Relaxed crystal structures

In3AlAs4 (I-42m), relaxed in r2SCAN:
{"group": "I-42m", "cell": {"a": 5.996, "c": 11.976}, "sites": [["In", "2a", 0, 0, 0], ["In", "4d", 0, 0.5, 0.25], ["Al", "2b", 0, 0, 0.5], ["As", "8i", 0.237, 0.237, 0.3803]]}

Ga3AlSb4 (I-42m), relaxed in r2SCAN:
{"group": "I-42m", "cell": {"a": 6.146, "c": 12.287}, "sites": [["Ga", "2a", 0, 0, 0], ["Ga", "4d", 0, 0.5, 0.25], ["Al", "2b", 0, 0, 0.5], ["Sb", "8i", 0.2511, 0.2511, 0.3747]]}
